Relaxed structures from a DFT study of these cases:
- an O vacancy with added F near the interface of amorphous SiO2 on amorphous InGaZnO4 (model 2)
- an O vacancy near the interface of amorphous SiO2 on amorphous InGaZnO4 (model 2)

They can include metastable forms and reference structures, such as a clean host or a free molecule. Learned potentials proposed many of the starting structures, and made any amorphous part.

A periodic cell (FGa20In20O149Si35Zn20, net moment 1 μB), relaxed in r2SCAN:
245
Lattice="11 0 0 0 11 0 0 0 26.7144" pbc="T T T"
In 8.409 5.803 0.116
In 10.962 9.03 0.06
O 3.505 9.053 0.147
Zn 9.015 1.167 0.239
O 6.976 1.468 0.151
O 7.233 3.968 0.545
Zn 10.736 3.511 0.609
O 6.704 6.917 0.747
Zn 5.874 0.182 0.945
O 6.765 9.49 0.899
O 9.721 10.545 0.997
Ga 2.521 10.522 1.094
Zn 2.629 7.565 1.229
O 9.683 7.794 1.28
Zn 2.369 2.539 1.742
O 3.926 6.24 1.668
O 4.206 0.078 1.765
O 9.539 2.42 1.797
O 1.409 9.182 1.799
O 1.028 4.066 2.01
O 9.031 5.33 2.142
O 1.608 0.848 2.162
In 8.453 9.236 2.265
Zn 10.555 0.732 2.447
Zn 10.641 6.597 2.417
In 7.877 3.445 2.591
In 5.691 6.657 2.575
O 1.448 6.853 2.936
O 3.535 3.337 2.986
In 2.779 5.243 3.151
O 6.597 2.017 3.383
Ga 4.547 10.294 3.43
O 7.424 7.64 3.486
O 8.927 10.82 3.546
Ga 1.6 8.611 3.626
O 6.69 5.066 3.703
O 3.502 8.802 3.707
O 6.349 10.214 3.733
In 0.019 3.628 3.775
Ga 8.44 5.974 3.892
Zn 4.817 2.414 4.038
Zn 1.911 0.848 4.265
O 0.157 1.661 4.267
Ga 7.367 0.68 4.426
O 9.098 4.046 4.441
O 4.357 6.298 4.376
O 3.857 0.647 4.483
O 10.026 6.739 4.45
O 0.9 10.033 4.618
Zn 10.105 0.093 5.138
O 1.525 4.635 5.089
Zn 6.856 8.735 5.085
Ga 5.576 5.198 5.307
Ga 3.674 7.746 5.438
O 1.761 7.792 5.534
O 8.646 1.328 5.67
O 4.577 3.66 5.657
O 5.043 8.978 5.96
In 0.242 6.302 6.128
O 8.29 9.535 6.107
O 6.187 0.92 6.214
Ga 2.74 3.624 6.159
O 6.587 6.563 6.187
O 2.39 1.792 6.31
In 9.174 3.187 6.45
F 7.046 4.077 6.361
In 4.29 0.061 6.494
Ga 1.08 9.467 6.461
O 10.983 10.963 6.942
O 3.943 6.648 6.987
O 9.506 5.253 7.057
Zn 7.888 0.35 7.281
O 2.696 9.867 7.252
Ga 0.932 1.439 7.448
Zn 6.137 2.509 7.356
Ga 7.798 5.855 7.359
O 10.964 3.004 7.518
Zn 5.522 7.716 7.493
O 10.871 8.308 7.451
Ga 9.066 8.842 7.587
O 2.772 4.111 7.934
O 8.056 2.291 8.115
O 1.057 6.088 8.196
Ga 2.971 5.968 8.367
O 8.233 7.401 8.383
O 4.459 0.621 8.57
Zn 0.23 4.419 8.834
O 8.379 10.123 8.789
Zn 3.356 2.49 8.866
O 5.401 3.064 9.008
O 7.234 5.186 9.023
O 5.42 8.724 9.047
O 1.709 1.37 9.12
Ga 0.666 7.809 9.232
In 3.546 9.719 9.17
O 2.586 7.734 9.538
Ga 8.614 2.691 9.813
O 4.211 5.774 9.783
Ga 8.752 6.13 9.842
Ga 5.678 4.649 9.904
O 0.516 9.565 10.037
Zn 9.839 10.551 10.03
O 9.971 1.489 10.158
O 9.505 4.361 10.193
O 10.348 7.053 10.256
In 7.035 8.919 10.308
In 5.26 1.312 10.463
Ga 0.706 1.951 10.523
O 3.685 2.629 10.849
O 1.047 3.801 10.781
O 7.363 2.131 11.092
Ga 3.724 7.082 11.118
O 3.514 10.6 11.06
O 7.892 7.086 11.178
O 6.108 10.597 11.331
O 8.743 9.715 11.527
Ga 2.745 3.916 11.646
O 5.936 4.729 11.731
In 1.587 10.106 11.743
Zn 10.572 4.647 11.943
O 5.328 7.856 11.862
O 0.913 1.09 12.113
O 3.007 5.681 12.216
In 9.678 7.926 12.252
O 2.732 8.264 12.272
In 7.659 0.385 12.435
Zn 6.942 3.373 12.659
In 6.702 6.397 12.778
In 4.425 9.637 12.758
O 10.804 6.281 12.862
Zn 1.484 7.048 13.164
O 0.323 9.049 13.306
O 2.571 3.427 13.415
O 6.2 1.823 13.482
O 8.089 4.722 13.538
O 10.348 3.45 13.622
O 8.185 7.566 13.834
O 2.453 10.49 13.802
O 9.001 0.727 13.861
In 0.961 2.087 13.905
O 5.612 10.465 14.21
In 3.47 5.074 14.257
O 5.288 6.213 14.409
Si 1.151 9.85 14.488
Si 9.182 4.09 14.588
Si 5.628 0.985 14.759
O 0.181 0.065 15.008
O 2.182 6.502 15.08
O 4.171 1.542 15.226
Si 9.538 10.981 15.155
O 8.983 9.49 15.339
O 8.31 3.026 15.45
Si 8.181 8.102 15.359
O 4.04 8.233 15.615
O 1.658 2.479 15.742
Si 5.313 7.232 15.705
O 9.863 5.015 15.757
O 6.614 8.146 15.793
O 1.45 8.915 15.765
O 6.607 1.15 16.057
Si 3.185 2.416 16.141
Si 2.535 7.764 16.056
O 3.9 3.986 16.154
O 9.198 0.783 16.509
Si 7.993 1.854 16.509
O 8.871 7.232 16.516
O 5.117 6.222 16.958
Si 9.407 5.831 17.086
Si 4.665 4.748 17.431
O 2.567 7.513 17.637
O 3.192 1.954 17.677
O 5.924 3.891 17.882
O 8.249 5.06 17.914
O 7.978 2.417 18.022
O 10.568 6.167 18.162
O 0.764 0.784 18.4
Si 7.41 3.831 18.535
O 3.633 4.843 18.644
Si 2.032 1.775 18.784
Si 2.583 7.922 19.203
O 9.875 9.778 19.248
O 1.405 3.188 19.256
O 3.002 9.458 19.467
Si 10.864 0.055 19.553
Si 10.861 6.551 19.718
O 1.131 7.541 19.779
O 2.899 1.086 19.971
O 3.649 7.043 20.024
O 7.385 3.873 20.145
Si 3.801 5.451 20.146
O 9.934 1.142 20.339
O 9.688 7.43 20.434
O 0.135 5.152 20.51
Si 2.564 10.611 20.531
Si 9.291 8.995 20.595
O 0.966 10.511 20.625
Si 1.265 3.991 20.657
O 5.266 5.235 20.711
O 2.664 4.731 21.031
O 7.697 9.059 20.951
Si 6.491 4.445 21.376
Si 9.394 0.599 21.78
O 0.988 2.867 21.785
O 9.821 9.987 21.826
O 7.771 0.551 21.87
O 3.189 10.499 21.987
O 5.854 3.241 22.243
Si 7.237 10.027 22.204
O 7.316 5.471 22.279
O 5.646 9.894 22.301
O 10.033 1.525 22.933
Si 4.402 10.62 23.024
Si 0.456 2.271 23.18
O 4.881 1.109 23.409
O 9.597 4.991 23.412
O 8.791 7.413 23.366
Si 8.241 5.887 23.537
Si 5.301 2.644 23.62
O 7.835 9.751 23.694
O 1.377 1.224 24.026
O 3.943 3.377 24.182
O 0.46 3.487 24.228
O 0.917 6.016 24.274
Si 8.853 8.681 24.376
O 3.889 9.92 24.376
Si 10.76 4.9 24.504
O 6.456 2.854 24.753
O 3.191 7.361 24.796
O 10.295 9.178 24.831
O 7.553 5.656 24.951
Si 2.032 6.386 25.387
Si 3.982 8.662 25.373
O 5.561 8.309 25.451
Si 1.2 1.275 25.653
Si 3.45 3.537 25.714
O 8.14 8.215 25.785
O 2.732 4.971 25.906
O 10.226 4.913 26.058
O 10.779 1.837 26.194
O 2.375 2.369 26.25
O 1.521 10.814 26.255
Si 6.362 2.933 26.375
Si 6.719 8.257 26.543
O 1.275 7.162 26.586
O 4.752 3.2 26.667

A periodic cell (FGa20In20O149Si35Zn20, charge +1), relaxed in r2SCAN:
245
Lattice="11 0 0 0 11 0 0 0 26.7144" pbc="T T T"
In 8.4 5.794 0.099
In 10.971 9.048 0.07
Zn 9.025 1.19 0.249
O 6.987 1.477 0.182
O 3.52 9.068 0.163
Zn 10.752 3.532 0.605
O 7.24 3.971 0.56
O 6.712 6.915 0.76
Zn 5.873 0.17 0.922
O 6.775 9.487 0.909
O 9.729 10.57 1.012
Ga 2.534 10.534 1.103
Zn 2.641 7.578 1.229
O 9.703 7.835 1.317
Zn 2.389 2.551 1.728
O 3.934 6.252 1.679
O 4.219 0.094 1.774
O 9.569 2.451 1.83
O 1.424 9.196 1.813
O 1.042 4.089 2.015
O 9.041 5.351 2.142
O 1.625 0.864 2.179
In 8.46 9.26 2.272
Zn 10.576 0.739 2.449
Zn 10.658 6.61 2.409
In 7.886 3.46 2.597
In 5.7 6.663 2.58
O 3.521 3.341 3.014
O 1.457 6.863 2.952
In 2.781 5.253 3.151
O 6.61 2.048 3.416
Ga 4.559 10.31 3.436
O 7.428 7.655 3.496
Ga 1.612 8.623 3.631
O 8.934 10.836 3.559
In 0.013 3.619 3.747
O 6.706 5.082 3.712
O 3.514 8.818 3.723
O 6.359 10.231 3.744
Ga 8.454 5.995 3.885
Zn 4.823 2.427 4.049
Zn 1.927 0.864 4.271
O 0.17 1.671 4.285
Ga 7.378 0.696 4.436
O 9.117 4.059 4.446
O 4.367 6.309 4.378
O 3.871 0.656 4.499
O 10.035 6.749 4.46
O 0.914 10.043 4.626
Zn 10.117 0.104 5.143
O 1.51 4.642 5.091
Zn 6.866 8.752 5.09
Ga 5.583 5.209 5.312
Ga 3.683 7.758 5.441
O 1.768 7.798 5.544
O 8.657 1.34 5.682
O 4.573 3.681 5.659
O 5.056 8.987 5.968
In 0.247 6.313 6.13
O 8.301 9.546 6.114
O 6.199 0.929 6.227
Ga 2.736 3.641 6.16
O 6.592 6.57 6.192
O 2.398 1.81 6.313
F 7.053 4.084 6.358
In 4.306 0.065 6.504
In 9.182 3.199 6.452
Ga 1.09 9.477 6.466
O 10.994 10.973 6.945
O 9.512 5.265 7.047
O 3.95 6.657 6.985
Zn 7.906 0.36 7.291
O 2.708 9.876 7.255
Ga 0.937 1.453 7.447
Zn 6.155 2.516 7.365
Ga 7.806 5.863 7.357
O 10.973 3.02 7.513
Zn 5.53 7.719 7.496
O 10.875 8.319 7.45
Ga 9.07 8.851 7.596
O 2.773 4.129 7.933
O 8.066 2.304 8.12
O 1.054 6.094 8.185
Ga 2.971 5.987 8.366
O 8.239 7.405 8.378
O 4.466 0.627 8.576
Zn 0.242 4.422 8.845
O 8.38 10.129 8.795
Zn 3.358 2.505 8.864
O 5.399 3.078 9.002
O 7.238 5.192 9.015
O 5.425 8.729 9.045
O 1.717 1.384 9.115
Ga 0.662 7.819 9.231
In 3.554 9.724 9.175
O 2.58 7.741 9.526
Ga 8.617 2.692 9.824
O 4.217 5.791 9.776
Ga 8.752 6.134 9.843
Ga 5.682 4.662 9.9
O 0.503 9.572 10.038
O 9.98 1.495 10.148
Zn 9.823 10.56 10.057
O 9.508 4.365 10.189
O 10.346 7.058 10.247
In 7.023 8.921 10.324
In 5.27 1.333 10.462
Ga 0.714 1.951 10.524
O 3.69 2.635 10.844
O 1.052 3.805 10.773
O 7.358 2.129 11.09
Ga 3.728 7.079 11.126
O 3.502 10.594 11.059
O 7.887 7.087 11.173
O 6.093 10.609 11.313
O 8.721 9.714 11.535
Ga 2.746 3.913 11.652
O 5.948 4.735 11.719
In 1.578 10.103 11.742
Zn 10.571 4.643 11.948
O 5.33 7.869 11.859
O 0.92 1.093 12.111
O 3.017 5.675 12.217
In 9.671 7.928 12.257
O 2.726 8.256 12.262
In 7.612 0.369 12.473
Zn 6.952 3.38 12.659
O 10.805 6.285 12.848
In 6.702 6.398 12.782
In 4.402 9.635 12.772
Zn 1.484 7.043 13.173
O 0.319 9.05 13.292
O 2.562 3.423 13.414
O 6.176 1.847 13.475
O 8.099 4.73 13.522
O 10.349 3.456 13.617
O 9.003 0.731 13.84
O 8.182 7.567 13.828
O 2.455 10.474 13.795
In 0.95 2.086 13.911
O 5.639 10.485 14.172
In 3.461 5.062 14.273
O 5.278 6.207 14.396
Si 1.146 9.845 14.483
Si 9.183 4.099 14.586
Si 5.621 1 14.756
O 0.178 0.066 14.989
O 2.176 6.5 15.076
Si 9.532 10.987 15.142
O 4.157 1.524 15.23
O 8.972 9.498 15.319
O 8.304 3.031 15.433
Si 8.176 8.105 15.355
O 4.032 8.232 15.592
O 1.653 2.475 15.741
Si 5.304 7.228 15.695
O 9.859 5.024 15.753
O 6.604 8.144 15.775
O 1.439 8.907 15.755
O 6.607 1.158 16.044
Si 2.531 7.764 16.054
Si 3.177 2.404 16.151
O 3.896 3.975 16.154
O 9.199 0.792 16.492
Si 7.993 1.864 16.502
O 8.869 7.241 16.509
O 5.101 6.217 16.943
Si 9.402 5.839 17.087
Si 4.659 4.744 17.432
O 2.571 7.523 17.633
O 3.182 1.946 17.684
O 5.923 3.89 17.875
O 8.239 5.068 17.905
O 7.982 2.426 18.012
O 10.56 6.173 18.165
O 0.757 0.783 18.415
Si 7.408 3.836 18.532
O 3.631 4.841 18.644
Si 2.027 1.771 18.799
Si 2.584 7.924 19.204
O 1.403 3.187 19.266
O 9.868 9.782 19.267
O 3 9.46 19.472
Si 10.861 0.055 19.573
Si 10.858 6.554 19.722
O 1.132 7.539 19.774
O 2.896 1.085 19.985
O 3.653 7.045 20.018
O 7.383 3.875 20.141
Si 3.8 5.452 20.147
O 9.935 1.143 20.363
O 9.691 7.432 20.447
O 0.131 5.154 20.512
Si 2.562 10.608 20.542
Si 9.291 8.996 20.614
O 0.964 10.507 20.639
Si 1.263 3.996 20.663
O 5.264 5.232 20.714
O 2.661 4.739 21.034
O 7.698 9.058 20.976
Si 6.496 4.452 21.375
Si 9.399 0.598 21.804
O 0.989 2.878 21.8
O 9.822 9.984 21.849
O 7.776 0.551 21.904
O 3.188 10.493 21.999
Si 7.239 10.027 22.227
O 5.871 3.253 22.26
O 7.328 5.484 22.266
O 5.647 9.898 22.323
O 10.042 1.524 22.958
Si 4.401 10.627 23.032
Si 0.461 2.279 23.192
O 4.872 1.121 23.412
O 9.6 4.985 23.419
O 8.811 7.408 23.384
Si 8.245 5.886 23.532
Si 5.307 2.65 23.627
O 7.83 9.74 23.722
O 1.387 1.236 24.044
O 3.954 3.39 24.198
O 0.466 3.492 24.25
O 0.92 6.025 24.288
Si 8.861 8.677 24.389
O 3.897 9.936 24.396
Si 10.765 4.907 24.507
O 6.457 2.843 24.771
O 3.193 7.373 24.817
O 7.543 5.646 24.941
O 10.296 9.191 24.851
Si 2.034 6.397 25.399
Si 3.99 8.674 25.384
O 5.568 8.312 25.466
Si 1.207 1.288 25.666
Si 3.459 3.552 25.726
O 8.156 8.192 25.804
O 2.735 4.982 25.926
O 10.227 4.928 26.066
O 10.789 1.85 26.221
O 2.383 2.382 26.274
O 1.524 10.827 26.275
Si 6.364 2.935 26.389
O 1.277 7.17 26.604
Si 6.73 8.252 26.551
O 4.757 3.211 26.689

A periodic cell (FGa20In20O149Si35Zn20, charge +1), relaxed in HSE06:
245
Lattice="11 0 0 0 11 0 0 0 26.7144" pbc="T T T"
O 6.947 1.426 0.148
In 8.339 5.693 0.052
In 10.971 9.05 0.073
O 3.525 9.079 0.125
Zn 9.007 1.175 0.213
O 7.214 3.909 0.547
Zn 10.731 3.524 0.606
O 6.722 6.871 0.744
Zn 5.849 0.093 0.871
O 6.788 9.436 0.909
O 9.73 10.576 0.996
Ga 2.532 10.545 1.089
Zn 2.66 7.593 1.205
O 9.749 7.885 1.364
Zn 2.368 2.575 1.723
O 3.954 6.279 1.693
O 4.218 0.065 1.772
O 9.523 2.43 1.779
O 1.449 9.198 1.8
O 1.006 4.093 2.029
O 9.011 5.348 2.102
O 1.633 0.875 2.165
In 8.48 9.267 2.264
Zn 10.567 0.765 2.421
Zn 10.669 6.588 2.385
In 7.895 3.447 2.599
In 5.723 6.66 2.575
O 1.47 6.865 2.944
O 3.501 3.367 3.009
In 2.8 5.279 3.147
O 6.609 2.07 3.439
Ga 4.549 10.319 3.445
O 7.428 7.655 3.485
Ga 1.618 8.623 3.619
O 8.917 10.835 3.551
O 6.713 5.089 3.708
O 3.508 8.83 3.743
In 0.044 3.637 3.791
Ga 8.457 5.994 3.849
O 6.343 10.243 3.758
Zn 4.805 2.441 4.042
Zn 1.917 0.852 4.258
O 0.163 1.676 4.251
Ga 7.373 0.701 4.428
O 9.127 4.037 4.418
O 4.372 6.322 4.377
O 10.046 6.703 4.439
O 3.865 0.661 4.512
O 0.913 10.035 4.616
Zn 10.116 0.113 5.127
O 1.506 4.654 5.104
Zn 6.865 8.763 5.08
Ga 5.584 5.217 5.3
Ga 3.676 7.762 5.442
O 1.758 7.801 5.542
O 4.562 3.705 5.643
O 8.648 1.338 5.678
O 5.053 8.985 5.973
In 0.241 6.321 6.126
O 8.301 9.535 6.118
O 6.192 0.923 6.248
Ga 2.739 3.657 6.164
O 6.578 6.553 6.206
O 2.381 1.837 6.305
In 9.17 3.193 6.438
F 7.049 4.071 6.355
In 4.315 0.053 6.508
Ga 1.095 9.483 6.459
O 0.01 10.983 6.922
O 9.501 5.256 7.011
O 3.924 6.676 6.991
Zn 7.905 0.345 7.282
O 2.712 9.881 7.257
Ga 0.933 1.467 7.438
Zn 6.17 2.512 7.383
Ga 7.804 5.85 7.354
O 10.948 3.018 7.505
Zn 5.516 7.716 7.496
O 10.877 8.332 7.453
Ga 9.068 8.84 7.596
O 2.773 4.143 7.934
O 8.073 2.302 8.121
O 1.036 6.096 8.18
Ga 2.955 6 8.369
O 8.25 7.386 8.361
O 4.452 0.623 8.581
Zn 0.218 4.424 8.832
O 8.379 10.112 8.793
Zn 3.342 2.517 8.874
O 5.395 3.078 9.012
O 7.224 5.201 9.014
O 5.424 8.731 9.049
O 1.694 1.41 9.111
Ga 0.647 7.826 9.234
In 3.557 9.715 9.172
O 2.563 7.74 9.526
Ga 8.614 2.692 9.825
O 4.207 5.799 9.776
Ga 8.733 6.145 9.843
Ga 5.671 4.669 9.899
O 0.489 9.571 10.056
Zn 9.808 10.555 10.063
O 9.967 1.494 10.172
O 9.493 4.372 10.179
O 10.321 7.074 10.243
In 7.006 8.934 10.331
In 5.262 1.338 10.448
Ga 0.701 1.946 10.533
O 1.04 3.793 10.788
O 3.695 2.639 10.853
O 7.351 2.131 11.089
Ga 3.71 7.069 11.136
O 3.482 10.562 11.054
O 7.863 7.1 11.169
O 6.084 10.626 11.299
O 8.693 9.71 11.537
Ga 2.731 3.9 11.665
O 5.956 4.745 11.714
In 1.567 10.095 11.746
O 5.306 7.867 11.869
Zn 10.554 4.637 11.953
O 0.926 1.091 12.119
O 3.015 5.658 12.221
In 9.646 7.929 12.254
O 2.707 8.244 12.262
In 7.597 0.378 12.459
Zn 6.931 3.378 12.664
O 10.782 6.293 12.824
In 6.684 6.402 12.779
In 4.376 9.624 12.764
Zn 1.457 7.046 13.183
O 0.305 9.039 13.29
O 2.548 3.429 13.428
O 6.175 1.829 13.476
O 8.082 4.708 13.549
O 10.334 3.436 13.618
O 8.162 7.555 13.824
O 2.433 10.458 13.789
O 8.96 0.67 13.857
In 0.944 2.086 13.912
O 5.593 10.476 14.16
In 3.447 5.065 14.276
O 5.265 6.199 14.396
Si 1.127 9.835 14.48
Si 9.17 4.069 14.595
Si 5.606 0.983 14.748
O 0.155 0.048 14.986
O 2.169 6.499 15.069
O 4.155 1.531 15.224
Si 9.514 10.944 15.152
O 8.987 9.446 15.34
O 8.311 2.99 15.442
Si 8.163 8.073 15.358
O 4.025 8.219 15.595
O 1.651 2.449 15.737
Si 5.294 7.217 15.695
O 1.433 8.899 15.748
O 9.858 4.987 15.759
O 6.593 8.131 15.773
O 6.593 1.125 16.034
Si 2.524 7.758 16.048
Si 3.172 2.399 16.148
O 3.876 3.973 16.153
O 9.173 0.744 16.501
Si 7.977 1.822 16.501
O 8.832 7.184 16.502
O 5.093 6.205 16.938
Si 9.397 5.802 17.088
Si 4.657 4.732 17.425
O 2.561 7.507 17.622
O 3.184 1.939 17.678
O 5.926 3.88 17.841
O 8.257 5.017 17.916
O 7.952 2.382 18.01
O 10.553 6.165 18.155
O 0.768 0.777 18.413
Si 7.396 3.8 18.52
O 3.648 4.828 18.65
Si 2.037 1.76 18.797
Si 2.584 7.911 19.189
O 1.419 3.174 19.269
O 9.882 9.777 19.253
O 2.998 9.446 19.444
Si 10.873 0.046 19.565
Si 10.861 6.545 19.707
O 1.137 7.522 19.759
O 2.91 1.066 19.972
O 3.656 7.04 20.003
O 7.35 3.842 20.125
Si 3.803 5.451 20.146
O 9.945 1.132 20.35
O 9.703 7.429 20.431
O 0.134 5.144 20.492
Si 2.572 10.588 20.52
Si 9.305 8.992 20.595
O 0.977 10.497 20.627
Si 1.268 3.994 20.656
O 5.259 5.238 20.727
O 2.659 4.744 21.027
O 7.715 9.053 20.955
Si 6.49 4.441 21.362
Si 9.411 0.589 21.788
O 0.992 2.886 21.797
O 9.833 9.978 21.829
O 7.793 0.538 21.896
O 3.208 10.454 21.969
O 7.35 5.469 22.227
Si 7.264 10.013 22.212
O 5.868 3.252 22.256
O 5.674 9.891 22.3
O 10.05 1.518 22.938
Si 4.419 10.608 22.999
Si 0.46 2.28 23.182
O 4.861 1.111 23.369
O 9.601 4.978 23.411
O 8.811 7.39 23.374
Si 8.245 5.872 23.504
Si 5.295 2.633 23.607
O 7.85 9.72 23.706
O 1.384 1.24 24.034
O 3.945 3.371 24.179
O 0.456 3.488 24.241
O 0.917 6.014 24.287
Si 8.868 8.652 24.383
O 3.933 9.915 24.364
Si 10.76 4.901 24.501
O 6.436 2.808 24.758
O 3.197 7.369 24.791
O 7.516 5.62 24.894
O 10.296 9.16 24.859
Si 2.041 6.395 25.382
Si 4.002 8.661 25.359
O 5.573 8.285 25.47
Si 1.2 1.297 25.653
Si 3.452 3.546 25.701
O 8.162 8.157 25.792
O 2.754 4.986 25.901
O 10.207 4.92 26.051
O 10.782 1.851 26.202
O 2.365 2.399 26.258
O 1.526 10.843 26.265
Si 6.335 2.883 26.372
Si 6.744 8.211 26.543
O 1.295 7.168 26.588
O 4.738 3.188 26.667
